Relaxed structures from a DFT study of these cases:
- SiH3Cl adsorbed on Si(100)-(2×1), with one H on each dimer atom
- the reaction Si-H* + SiH3Cl → Si-Cl* + SiH4 on Si(100)-(2×1), with one H on each dimer atom
- the reaction Si-H* + SiH3Cl → Si-SiH3* + HCl on Si(100)-(2×1), with one H on each dimer atom
- the reaction Si-H* + SiH3Cl → Si-SiH2Cl* + H2 on Si(100)-(2×1), with one H on each dimer atom

They can include metastable forms and reference structures, such as a clean host or a free molecule. Learned potentials proposed many of the starting structures, and made any amorphous part.

A slab (ClH27Si57), relaxed in r2SCAN+rVV10 with the first 32 atoms held:
85
Lattice="10.8715 0 0 0 10.8715 0 0 0 27.5" pbc="T T F"
H 0.806 0.806 6.006
H 6.239 0.804 6
H 1.912 1.912 6.006
H 7.35 1.914 6
H 3.524 3.524 6.006
H 8.957 3.522 6
H 4.63 4.63 6.006
H 10.068 4.632 6
H 0.804 6.239 6
H 6.242 6.242 6.006
H 7.348 7.348 6.006
H 1.914 7.35 6
H 3.522 8.957 6
H 8.959 8.959 6.006
H 4.632 10.068 6
H 10.066 10.066 6.006
Si 0 0 6.928
Si 5.436 0 6.928
Si 2.718 2.718 6.928
Si 8.154 2.718 6.928
Si 0 5.436 6.928
Si 5.436 5.436 6.928
Si 2.718 8.154 6.928
Si 8.154 8.154 6.928
Si 4.077 1.359 8.287
Si 9.513 1.359 8.287
Si 1.359 4.077 8.287
Si 6.795 4.077 8.287
Si 4.077 6.795 8.287
Si 9.513 6.795 8.287
Si 1.359 9.513 8.287
Si 6.795 9.513 8.287
Si 8.131 0.023 9.643
Si 5.459 2.695 9.643
Si 10.849 2.74 9.644
Si 8.177 5.413 9.643
Si 2.695 5.46 9.643
Si 0.024 8.131 9.643
Si 5.412 8.177 9.644
Si 2.741 10.848 9.644
Si 1.358 1.358 10.918
Si 4.077 4.077 10.915
Si 6.793 6.795 10.917
Si 9.514 9.514 10.917
Si 6.793 1.357 11.083
Si 9.513 4.076 11.083
Si 1.362 6.798 11.084
Si 4.076 9.512 11.086
Si 2.718 2.719 12.23
Si 5.435 5.435 12.233
Si 8.154 8.154 12.229
Si 0.001 10.87 12.236
Si 5.434 0 12.486
Si 8.153 2.715 12.482
Si 0.002 5.438 12.479
Si 2.718 8.157 12.493
Si 9.586 1.281 13.724
Si 3.998 1.438 13.724
Si 1.435 4.004 13.719
Si 6.718 4.149 13.721
Si 4.154 6.715 13.729
Si 9.441 6.873 13.717
Si 6.875 9.438 13.724
Si 1.282 9.591 13.736
Si 2.2 0.525 14.941
Si 0.498 2.222 14.938
Si 4.929 3.224 14.945
Si 3.224 4.924 14.945
Si 7.66 5.933 14.935
Si 5.96 7.633 14.929
Si 10.363 8.657 14.948
Si 8.663 10.363 14.948
H 2.57 0.185 16.346
H 0.123 2.601 16.333
H 5.307 2.845 16.338
H 2.84 5.295 16.339
H 8.033 5.562 16.332
H 5.614 7.999 16.338
H 2.882 8.294 16.259
H 10.731 8.264 16.339
H 8.28 10.742 16.34
Si 3.294 8.51 17.666
H 4.282 9.604 17.761
H 3.832 7.26 18.241
Cl 1.628 9.054 18.743

A slab (ClH27Si57), relaxed in r2SCAN+rVV10 with the first 32 atoms held:
85
Lattice="10.8715 0 0 0 10.8715 0 0 0 27.5" pbc="T T F"
H 0.806 0.806 6.006
H 6.239 0.804 6
H 1.912 1.912 6.006
H 7.35 1.914 6
H 3.524 3.524 6.006
H 8.957 3.522 6
H 4.63 4.63 6.006
H 10.068 4.632 6
H 0.804 6.239 6
H 6.242 6.242 6.006
H 7.348 7.348 6.006
H 1.914 7.35 6
H 3.522 8.957 6
H 8.959 8.959 6.006
H 4.632 10.068 6
H 10.066 10.066 6.006
Si 0 0 6.928
Si 5.436 0 6.928
Si 2.718 2.718 6.928
Si 8.154 2.718 6.928
Si 0 5.436 6.928
Si 5.436 5.436 6.928
Si 2.718 8.154 6.928
Si 8.154 8.154 6.928
Si 4.077 1.359 8.287
Si 9.513 1.359 8.287
Si 1.359 4.077 8.287
Si 6.795 4.077 8.287
Si 4.077 6.795 8.287
Si 9.513 6.795 8.287
Si 1.359 9.513 8.287
Si 6.795 9.513 8.287
Si 8.131 0.023 9.643
Si 5.458 2.695 9.644
Si 10.849 2.742 9.643
Si 8.178 5.413 9.643
Si 2.694 5.459 9.644
Si 0.024 8.13 9.644
Si 5.412 8.177 9.643
Si 2.741 10.848 9.643
Si 1.36 1.36 10.915
Si 4.076 4.077 10.918
Si 6.795 6.795 10.915
Si 9.513 9.512 10.918
Si 6.794 1.359 11.083
Si 9.517 4.081 11.083
Si 1.359 6.795 11.087
Si 4.074 9.51 11.083
Si 0.002 0 12.23
Si 2.717 2.717 12.233
Si 5.436 5.437 12.23
Si 8.153 8.153 12.233
Si 8.157 2.721 12.476
Si 0.002 5.438 12.492
Si 2.717 8.152 12.489
Si 5.433 10.868 12.479
Si 9.589 1.288 13.716
Si 3.999 1.43 13.72
Si 1.439 4 13.731
Si 6.723 4.154 13.716
Si 4.156 6.716 13.728
Si 9.435 6.875 13.731
Si 6.866 9.435 13.72
Si 1.281 9.591 13.727
Si 2.211 0.506 14.947
Si 0.507 2.208 14.942
Si 4.943 3.213 14.932
Si 3.245 4.913 14.938
Si 7.644 5.942 14.942
Si 5.942 7.647 14.947
Si 10.348 8.681 14.938
Si 8.648 10.379 14.933
H 2.589 0.129 16.341
H 0.119 2.58 16.336
H 5.321 2.838 16.327
H 2.904 5.271 16.345
H 8.016 5.555 16.336
H 0.239 5.676 16.324
H 5.565 8.025 16.341
H 10.707 8.341 16.344
H 8.273 10.756 16.328
Si 0.322 5.766 17.8
Cl 1.736 7.167 18.316
H 0.733 4.464 18.366
H 9.893 6.196 18.355

A slab (ClH27Si57), relaxed in r2SCAN+rVV10 with the first 32 atoms held:
85
Lattice="10.8715 0 0 0 10.8715 0 0 0 27.5" pbc="T T F"
H 0.806 0.806 6.006
H 6.239 0.804 6
H 1.912 1.912 6.006
H 7.35 1.914 6
H 3.524 3.524 6.006
H 8.957 3.522 6
H 4.63 4.63 6.006
H 10.068 4.632 6
H 0.804 6.239 6
H 6.242 6.242 6.006
H 7.348 7.348 6.006
H 1.914 7.35 6
H 3.522 8.957 6
H 8.959 8.959 6.006
H 4.632 10.068 6
H 10.066 10.066 6.006
Si 0 0 6.928
Si 5.436 0 6.928
Si 2.718 2.718 6.928
Si 8.154 2.718 6.928
Si 0 5.436 6.928
Si 5.436 5.436 6.928
Si 2.718 8.154 6.928
Si 8.154 8.154 6.928
Si 4.077 1.359 8.287
Si 9.513 1.359 8.287
Si 1.359 4.077 8.287
Si 6.795 4.077 8.287
Si 4.077 6.795 8.287
Si 9.513 6.795 8.287
Si 1.359 9.513 8.287
Si 6.795 9.513 8.287
Si 8.131 0.024 9.643
Si 5.46 2.695 9.643
Si 10.848 2.742 9.645
Si 8.177 5.413 9.645
Si 2.694 5.459 9.643
Si 0.023 8.13 9.643
Si 5.413 8.177 9.644
Si 2.741 10.849 9.644
Si 1.358 1.359 10.919
Si 4.077 4.077 10.916
Si 6.795 6.794 10.919
Si 9.513 9.513 10.916
Si 6.799 1.363 11.084
Si 9.513 4.077 11.087
Si 1.356 6.792 11.083
Si 4.077 9.512 11.083
Si -0.001 -0.001 12.234
Si 2.718 2.72 12.232
Si 5.436 5.434 12.234
Si 8.155 8.154 12.232
Si 5.439 0.004 12.478
Si 8.156 2.72 12.492
Si -0.001 5.434 12.49
Si 2.715 8.15 12.48
Si 9.593 1.282 13.731
Si 4.005 1.436 13.718
Si 1.437 3.999 13.73
Si 6.718 4.157 13.733
Si 4.147 6.717 13.721
Si 9.435 6.873 13.729
Si 6.872 9.442 13.718
Si 1.281 9.584 13.721
Si 2.224 0.495 14.934
Si 0.525 2.194 14.94
Si 4.926 3.225 14.944
Si 3.224 4.93 14.949
Si 7.631 5.963 14.939
Si 5.931 7.66 14.933
Si 10.366 8.66 14.949
Si 8.662 10.362 14.943
H 2.601 0.12 16.329
H 0.183 2.55 16.347
H 5.298 2.838 16.339
H 2.848 5.308 16.344
H 7.99 5.624 16.346
H 5.556 8.036 16.328
H 10.744 8.283 16.343
H 8.277 10.735 16.337
H 8.385 2.953 16.353
Si 8.47 3.099 17.825
Cl 9.927 4.476 18.285
H 8.845 1.809 18.44
H 7.185 3.587 18.366

A slab (ClH27Si57), relaxed in r2SCAN+rVV10 with the first 32 atoms held:
85
Lattice="10.8715 0 0 0 10.8715 0 0 0 27.5" pbc="T T F"
H 0.806 0.806 6.006
H 6.239 0.804 6
H 1.912 1.912 6.006
H 7.35 1.914 6
H 3.524 3.524 6.006
H 8.957 3.522 6
H 4.63 4.63 6.006
H 10.068 4.632 6
H 0.804 6.239 6
H 6.242 6.242 6.006
H 7.348 7.348 6.006
H 1.914 7.35 6
H 3.522 8.957 6
H 8.959 8.959 6.006
H 4.632 10.068 6
H 10.066 10.066 6.006
Si 0 0 6.928
Si 5.436 0 6.928
Si 2.718 2.718 6.928
Si 8.154 2.718 6.928
Si 0 5.436 6.928
Si 5.436 5.436 6.928
Si 2.718 8.154 6.928
Si 8.154 8.154 6.928
Si 4.077 1.359 8.287
Si 9.513 1.359 8.287
Si 1.359 4.077 8.287
Si 6.795 4.077 8.287
Si 4.077 6.795 8.287
Si 9.513 6.795 8.287
Si 1.359 9.513 8.287
Si 6.795 9.513 8.287
Si 8.131 0.024 9.643
Si 5.459 2.696 9.644
Si 10.849 2.742 9.643
Si 8.177 5.413 9.643
Si 2.695 5.46 9.644
Si 0.024 8.131 9.644
Si 5.412 8.177 9.643
Si 2.741 10.847 9.643
Si 1.359 1.358 10.915
Si 4.077 4.078 10.918
Si 6.794 6.795 10.916
Si 9.514 9.513 10.917
Si 6.795 1.36 11.083
Si 9.515 4.08 11.083
Si 1.36 6.795 11.086
Si 4.074 9.509 11.084
Si 0.001 0.001 12.232
Si 2.717 2.717 12.229
Si 5.436 5.438 12.235
Si 8.155 8.153 12.23
Si 8.157 2.721 12.48
Si 0.001 5.438 12.488
Si 2.716 8.152 12.492
Si 5.433 10.869 12.477
Si 9.59 1.288 13.72
Si 4 1.431 13.718
Si 1.437 3.998 13.724
Si 6.723 4.155 13.721
Si 4.153 6.716 13.734
Si 9.436 6.874 13.728
Si 6.869 9.437 13.715
Si 1.279 9.591 13.73
Si 2.21 0.51 14.943
Si 0.507 2.213 14.945
Si 4.94 3.213 14.934
Si 3.237 4.909 14.937
Si 7.649 5.943 14.946
Si 5.948 7.649 14.941
Si 10.349 8.675 14.94
Si 8.65 10.375 14.934
H 2.594 0.137 16.337
H 0.129 2.591 16.339
H 5.314 2.836 16.329
H 2.868 5.246 16.342
H 8.025 5.566 16.341
H 5.581 8.041 16.335
H 10.698 8.315 16.344
H 8.27 10.751 16.328
H 2.52 7.948 16.351
Si 2.55 7.771 17.821
H 3.832 7.168 18.239
Cl 1.03 6.504 18.379
H 2.337 9.072 18.491

A slab (ClH27Si57), relaxed in r2SCAN+rVV10 with the first 32 atoms held:
85
Lattice="10.8715 0 0 0 10.8715 0 0 0 27.5" pbc="T T F"
H 0.806 0.806 6.006
H 6.239 0.804 6
H 1.912 1.912 6.006
H 7.35 1.914 6
H 3.524 3.524 6.006
H 8.957 3.522 6
H 4.63 4.63 6.006
H 10.068 4.632 6
H 0.804 6.239 6
H 6.242 6.242 6.006
H 7.348 7.348 6.006
H 1.914 7.35 6
H 3.522 8.957 6
H 8.959 8.959 6.006
H 4.632 10.068 6
H 10.066 10.066 6.006
Si 0 0 6.928
Si 5.436 0 6.928
Si 2.718 2.718 6.928
Si 8.154 2.718 6.928
Si 0 5.436 6.928
Si 5.436 5.436 6.928
Si 2.718 8.154 6.928
Si 8.154 8.154 6.928
Si 4.077 1.359 8.287
Si 9.513 1.359 8.287
Si 1.359 4.077 8.287
Si 6.795 4.077 8.287
Si 4.077 6.795 8.287
Si 9.513 6.795 8.287
Si 1.359 9.513 8.287
Si 6.795 9.513 8.287
Si 8.134 0.022 9.645
Si 5.46 2.694 9.643
Si 10.849 2.741 9.645
Si 8.176 5.413 9.644
Si 2.695 5.461 9.643
Si 0.024 8.13 9.645
Si 5.412 8.178 9.644
Si 2.74 10.848 9.645
Si 1.357 1.356 10.921
Si 4.078 4.079 10.918
Si 6.793 6.794 10.916
Si 9.514 9.513 10.921
Si 6.797 1.359 11.085
Si 9.513 4.076 11.084
Si 1.36 6.797 11.087
Si 4.075 9.511 11.086
Si 2.716 2.722 12.232
Si 5.438 5.436 12.237
Si 8.15 8.153 12.232
Si 0.003 10.869 12.244
Si 8.156 2.718 12.488
Si 0.001 5.435 12.487
Si 2.717 8.152 12.495
Si 5.436 10.87 12.482
Si 9.591 1.282 13.732
Si 4.004 1.438 13.717
Si 1.438 4.003 13.731
Si 6.721 4.154 13.727
Si 4.156 6.718 13.734
Si 9.433 6.869 13.723
Si 6.87 9.435 13.728
Si 1.283 9.585 13.745
Si 2.218 0.516 14.943
Si 4.932 3.221 14.945
Si 7.648 5.942 14.949
Si 10.347 8.661 14.946
Si 8.653 10.369 14.948
Si 0.51 2.213 14.952
Si 3.232 4.924 14.951
Si 5.947 7.645 14.951
H 2.625 0.163 16.337
H 0.134 2.586 16.348
H 5.307 2.839 16.339
H 2.863 5.289 16.348
H 8.026 5.566 16.344
H 5.574 8.024 16.346
H 10.683 8.27 16.346
H 8.275 10.744 16.342
H 2.566 8.148 16.373
Si 2.383 8.375 17.826
H 1.466 9.508 18.066
H 3.69 8.614 18.471
Cl 1.545 6.689 18.65

A slab (ClH27Si57), relaxed in r2SCAN+rVV10 with the first 32 atoms held:
85
Lattice="10.8715 0 0 0 10.8715 0 0 0 27.5" pbc="T T F"
H 0.806 0.806 6.006
H 6.239 0.804 6
H 1.912 1.912 6.006
H 7.35 1.914 6
H 3.524 3.524 6.006
H 8.957 3.522 6
H 4.63 4.63 6.006
H 10.068 4.632 6
H 0.804 6.239 6
H 6.242 6.242 6.006
H 7.348 7.348 6.006
H 1.914 7.35 6
H 3.522 8.957 6
H 8.959 8.959 6.006
H 4.632 10.068 6
H 10.066 10.066 6.006
Si 0 0 6.928
Si 5.436 0 6.928
Si 2.718 2.718 6.928
Si 8.154 2.718 6.928
Si 0 5.436 6.928
Si 5.436 5.436 6.928
Si 2.718 8.154 6.928
Si 8.154 8.154 6.928
Si 4.077 1.359 8.287
Si 9.513 1.359 8.287
Si 1.359 4.077 8.287
Si 6.795 4.077 8.287
Si 4.077 6.795 8.287
Si 9.513 6.795 8.287
Si 1.359 9.513 8.287
Si 6.795 9.513 8.287
Si 8.133 0.022 9.644
Si 5.46 2.694 9.642
Si 10.849 2.741 9.644
Si 8.176 5.413 9.643
Si 2.695 5.46 9.643
Si 0.024 8.13 9.644
Si 5.412 8.178 9.642
Si 2.74 10.848 9.644
Si 1.358 1.356 10.918
Si 4.078 4.079 10.916
Si 6.794 6.794 10.914
Si 9.514 9.513 10.919
Si 6.796 1.359 11.083
Si 9.514 4.077 11.082
Si 1.36 6.796 11.085
Si 4.075 9.511 11.084
Si 2.716 2.721 12.228
Si 5.438 5.436 12.233
Si 8.15 8.154 12.229
Si 0.003 10.869 12.239
Si 8.155 2.718 12.484
Si 0.001 5.435 12.484
Si 2.718 8.152 12.492
Si 5.436 10.87 12.48
Si 9.592 1.283 13.726
Si 4.004 1.437 13.714
Si 1.438 4.002 13.727
Si 6.721 4.154 13.723
Si 4.155 6.717 13.729
Si 9.432 6.869 13.718
Si 6.87 9.435 13.724
Si 1.282 9.586 13.738
Si 2.216 0.516 14.939
Si 0.508 2.214 14.946
Si 4.932 3.22 14.94
Si 3.232 4.923 14.945
Si 7.648 5.942 14.944
Si 5.946 7.645 14.946
Si 10.348 8.662 14.939
Si 8.653 10.37 14.942
H 2.618 0.16 16.333
H 0.131 2.587 16.342
H 5.308 2.839 16.334
H 2.862 5.289 16.342
H 8.027 5.566 16.339
H 5.573 8.024 16.34
H 10.685 8.272 16.339
H 8.279 10.746 16.337
H 2.582 8.154 16.42
Si 2.344 8.355 17.868
H 1.434 9.497 18.093
Cl 1.45 6.667 18.625
H 3.627 8.562 18.572

A slab (H26Si57), relaxed in r2SCAN+rVV10 with the first 32 atoms held:
83
Lattice="10.8715 0 0 0 10.8715 0 0 0 27.5" pbc="T T F"
H 0.806 0.806 6.006
H 6.239 0.804 6
H 1.912 1.912 6.006
H 7.35 1.914 6
H 3.524 3.524 6.006
H 8.957 3.522 6
H 4.63 4.63 6.006
H 10.068 4.632 6
H 0.804 6.239 6
H 6.242 6.242 6.006
H 7.348 7.348 6.006
H 1.914 7.35 6
H 3.522 8.957 6
H 8.959 8.959 6.006
H 4.632 10.068 6
H 10.066 10.066 6.006
Si 0 0 6.928
Si 5.436 0 6.928
Si 2.718 2.718 6.928
Si 8.154 2.718 6.928
Si 0 5.436 6.928
Si 5.436 5.436 6.928
Si 2.718 8.154 6.928
Si 8.154 8.154 6.928
Si 4.077 1.359 8.287
Si 9.513 1.359 8.287
Si 1.359 4.077 8.287
Si 6.795 4.077 8.287
Si 4.077 6.795 8.287
Si 9.513 6.795 8.287
Si 1.359 9.513 8.287
Si 6.795 9.513 8.287
Si 8.131 0.023 9.644
Si 5.459 2.695 9.644
Si 10.848 2.743 9.642
Si 8.177 5.413 9.644
Si 2.695 5.459 9.644
Si 0.024 8.13 9.644
Si 5.412 8.177 9.643
Si 2.741 10.848 9.644
Si 1.36 1.362 10.914
Si 4.077 4.077 10.918
Si 6.794 6.795 10.917
Si 9.513 9.512 10.919
Si 6.795 1.358 11.085
Si 9.513 4.078 11.084
Si 1.36 6.795 11.086
Si 4.076 9.512 11.085
Si 0.002 0.004 12.229
Si 2.718 2.718 12.233
Si 5.435 5.437 12.233
Si 8.153 8.152 12.233
Si 8.155 2.718 12.484
Si 0.002 5.435 12.487
Si 2.718 8.152 12.489
Si 5.436 10.869 12.485
Si 9.593 1.283 13.725
Si 4 1.433 13.724
Si 1.437 3.998 13.727
Si 6.719 4.153 13.722
Si 4.154 6.716 13.73
Si 9.436 6.872 13.725
Si 6.871 9.433 13.725
Si 1.279 9.593 13.72
Si 2.211 0.505 14.946
Si 0.509 2.21 14.948
Si 4.932 3.221 14.941
Si 3.23 4.922 14.946
Si 7.648 5.939 14.945
Si 5.946 7.644 14.947
Si 8.665 10.361 14.937
Si 10.369 8.659 14.95
H 2.592 0.125 16.338
H 0.128 2.595 16.34
H 5.311 2.843 16.335
H 2.86 5.288 16.345
H 8.023 5.555 16.338
H 5.571 8.023 16.342
H 8.29 10.737 16.333
Si 0.098 8.142 17.148
H 1.291 7.255 17.17
H 9.852 7.459 17.849
H 0.426 9.395 17.878

A slab (H26Si57), relaxed in r2SCAN+rVV10 with the first 32 atoms held:
83
Lattice="10.8715 0 0 0 10.8715 0 0 0 27.5" pbc="T T F"
H 0.806 0.806 6.006
H 6.239 0.804 6
H 1.912 1.912 6.006
H 7.35 1.914 6
H 3.524 3.524 6.006
H 8.957 3.522 6
H 4.63 4.63 6.006
H 10.068 4.632 6
H 0.804 6.239 6
H 6.242 6.242 6.006
H 7.348 7.348 6.006
H 1.914 7.35 6
H 3.522 8.957 6
H 8.959 8.959 6.006
H 4.632 10.068 6
H 10.066 10.066 6.006
Si 0 0 6.928
Si 5.436 0 6.928
Si 2.718 2.718 6.928
Si 8.154 2.718 6.928
Si 0 5.436 6.928
Si 5.436 5.436 6.928
Si 2.718 8.154 6.928
Si 8.154 8.154 6.928
Si 4.077 1.359 8.287
Si 9.513 1.359 8.287
Si 1.359 4.077 8.287
Si 6.795 4.077 8.287
Si 4.077 6.795 8.287
Si 9.513 6.795 8.287
Si 1.359 9.513 8.287
Si 6.795 9.513 8.287
Si 8.133 0.022 9.645
Si 5.46 2.694 9.644
Si 10.848 2.743 9.644
Si 8.176 5.413 9.644
Si 2.695 5.459 9.644
Si 0.024 8.129 9.645
Si 5.412 8.178 9.644
Si 2.74 10.849 9.645
Si 1.359 1.36 10.918
Si 4.078 4.077 10.92
Si 6.793 6.794 10.917
Si 9.513 9.512 10.92
Si 6.796 1.358 11.086
Si 9.514 4.077 11.085
Si 1.36 6.794 11.087
Si 4.077 9.512 11.086
Si 0.002 0.002 12.234
Si 2.718 2.719 12.236
Si 5.437 5.435 12.237
Si 8.153 8.151 12.235
Si 8.156 2.718 12.487
Si 0.002 5.435 12.491
Si 2.718 8.151 12.491
Si 5.437 10.869 12.486
Si 9.593 1.282 13.728
Si 4.002 1.432 13.726
Si 1.437 4 13.735
Si 6.721 4.153 13.726
Si 4.155 6.717 13.734
Si 9.437 6.873 13.728
Si 6.872 9.431 13.73
Si 1.28 9.59 13.726
Si 2.214 0.505 14.949
Si 4.933 3.22 14.946
Si 7.649 5.94 14.95
Si 8.661 10.363 14.944
Si 0.51 2.207 14.952
Si 3.233 4.922 14.952
Si 5.946 7.643 14.954
Si 10.367 8.662 14.957
H 2.596 0.128 16.342
H 0.129 2.58 16.347
H 5.31 2.844 16.341
H 8.021 5.556 16.344
H 5.566 8.022 16.347
H 8.287 10.74 16.34
H 2.867 5.288 16.352
H 1.18 7.104 17.143
Si 0.082 8.105 17.147
H 9.787 7.536 17.869
H 0.545 9.316 17.873

A slab (ClH25Si57), relaxed in r2SCAN+rVV10 with the first 32 atoms held:
83
Lattice="10.8715 0 0 0 10.8715 0 0 0 27.5" pbc="T T F"
H 0.806 0.806 6.005
H 6.239 0.804 6
H 1.912 1.912 6.005
H 7.35 1.914 6
H 3.524 3.524 6.005
H 8.957 3.522 6
H 4.63 4.63 6.005
H 10.068 4.632 6
H 0.804 6.239 6
H 6.242 6.242 6.005
H 7.348 7.348 6.005
H 1.914 7.35 6
H 3.522 8.957 6
H 8.959 8.959 6.005
H 4.632 10.068 6
H 10.066 10.066 6.005
Si 0 0 6.928
Si 5.436 0 6.928
Si 2.718 2.718 6.928
Si 8.154 2.718 6.928
Si 0 5.436 6.928
Si 5.436 5.436 6.928
Si 2.718 8.154 6.928
Si 8.154 8.154 6.928
Si 4.077 1.359 8.287
Si 9.513 1.359 8.287
Si 1.359 4.077 8.287
Si 6.795 4.077 8.287
Si 4.077 6.795 8.287
Si 9.513 6.795 8.287
Si 1.359 9.513 8.287
Si 6.795 9.513 8.287
Si 8.13 0.024 9.644
Si 5.46 2.695 9.644
Si 10.846 2.742 9.643
Si 8.176 5.412 9.643
Si 2.695 5.459 9.644
Si 0.023 8.131 9.643
Si 5.413 8.176 9.644
Si 2.743 10.848 9.641
Si 1.361 1.36 10.911
Si 4.08 4.079 10.918
Si 6.793 6.792 10.92
Si 9.513 9.513 10.918
Si 6.797 1.361 11.086
Si 9.507 4.075 11.086
Si 1.358 6.794 11.083
Si 4.078 9.514 11.083
Si 0.004 0.002 12.228
Si 2.717 2.719 12.226
Si 5.44 5.431 12.241
Si 8.152 8.154 12.232
Si 5.436 0.005 12.485
Si 8.15 2.719 12.496
Si 10.866 5.435 12.481
Si 2.719 8.155 12.481
Si 9.601 1.286 13.721
Si 3.998 1.44 13.72
Si 1.431 4 13.715
Si 6.712 4.149 13.748
Si 4.153 6.721 13.721
Si 9.429 6.867 13.724
Si 6.869 9.436 13.724
Si 1.285 9.591 13.72
Si 2.216 0.506 14.939
Si 0.519 2.211 14.945
Si 3.21 4.938 14.934
Si 5.94 7.648 14.947
Si 10.367 8.654 14.935
Si 8.669 10.364 14.935
Si 4.904 3.232 14.951
Si 7.644 5.944 14.954
H 2.597 0.127 16.332
H 0.165 2.59 16.342
H 2.827 5.316 16.327
H 5.558 8.028 16.34
H 10.739 8.286 16.334
H 5.227 2.858 16.355
H 8.027 5.583 16.351
Si 8.152 0.193 17.11
Cl 8.025 2.264 17.131
H 6.848 10.545 17.591
H 9.209 10.692 18.081

A slab (ClH27Si57), relaxed in r2SCAN+rVV10 with the first 32 atoms held:
85
Lattice="10.8715 0 0 0 10.8715 0 0 0 27.5" pbc="T T F"
H 0.806 0.806 6.005
H 6.239 0.804 6
H 1.912 1.912 6.005
H 7.35 1.914 6
H 3.524 3.524 6.005
H 8.957 3.522 6
H 4.63 4.63 6.005
H 10.068 4.632 6
H 0.804 6.239 6
H 6.242 6.242 6.005
H 7.348 7.348 6.005
H 1.914 7.35 6
H 3.522 8.957 6
H 8.959 8.959 6.005
H 4.632 10.068 6
H 10.066 10.066 6.005
Si 0 0 6.928
Si 5.436 0 6.928
Si 2.718 2.718 6.928
Si 8.154 2.718 6.928
Si 0 5.436 6.928
Si 5.436 5.436 6.928
Si 2.718 8.154 6.928
Si 8.154 8.154 6.928
Si 4.077 1.359 8.287
Si 9.513 1.359 8.287
Si 1.359 4.077 8.287
Si 6.795 4.077 8.287
Si 4.077 6.795 8.287
Si 9.513 6.795 8.287
Si 1.359 9.513 8.287
Si 6.795 9.513 8.287
Si 8.13 0.023 9.644
Si 5.459 2.694 9.644
Si 10.848 2.741 9.643
Si 8.176 5.413 9.643
Si 2.695 5.459 9.643
Si 0.022 8.131 9.643
Si 5.413 8.178 9.643
Si 2.742 10.849 9.643
Si 1.359 1.359 10.915
Si 4.076 4.076 10.917
Si 6.795 6.796 10.917
Si 9.511 9.512 10.918
Si 6.794 1.358 11.086
Si 9.511 4.075 11.083
Si 1.358 6.795 11.083
Si 4.08 9.516 11.084
Si 0.001 0 12.23
Si 2.717 2.717 12.233
Si 5.436 5.436 12.23
Si 8.152 8.155 12.236
Si 5.438 0.001 12.492
Si 8.153 2.717 12.486
Si 10.868 5.434 12.482
Si 2.72 8.156 12.48
Si 9.591 1.281 13.724
Si 3.997 1.435 13.73
Si 1.431 4 13.722
Si 6.72 4.157 13.725
Si 4.155 6.723 13.718
Si 9.435 6.868 13.724
Si 6.873 9.435 13.736
Si 1.286 9.589 13.72
Si 2.206 0.507 14.946
Si 0.506 2.211 14.946
Si 4.915 3.243 14.929
Si 3.214 4.942 14.936
Si 7.645 5.945 14.949
Si 5.939 7.645 14.95
Si 10.376 8.651 14.939
Si 8.679 10.353 14.94
H 2.577 0.123 16.34
H 5.56 0.163 16.27
H 0.127 2.589 16.339
H 5.281 2.897 16.337
H 2.844 5.314 16.334
H 8.024 5.562 16.341
H 5.549 8.014 16.341
H 10.755 8.277 16.334
H 8.338 10.721 16.345
Si 5.807 0.592 17.667
H 6.913 1.568 17.73
H 4.573 1.152 18.259
Cl 6.348 9.803 18.754
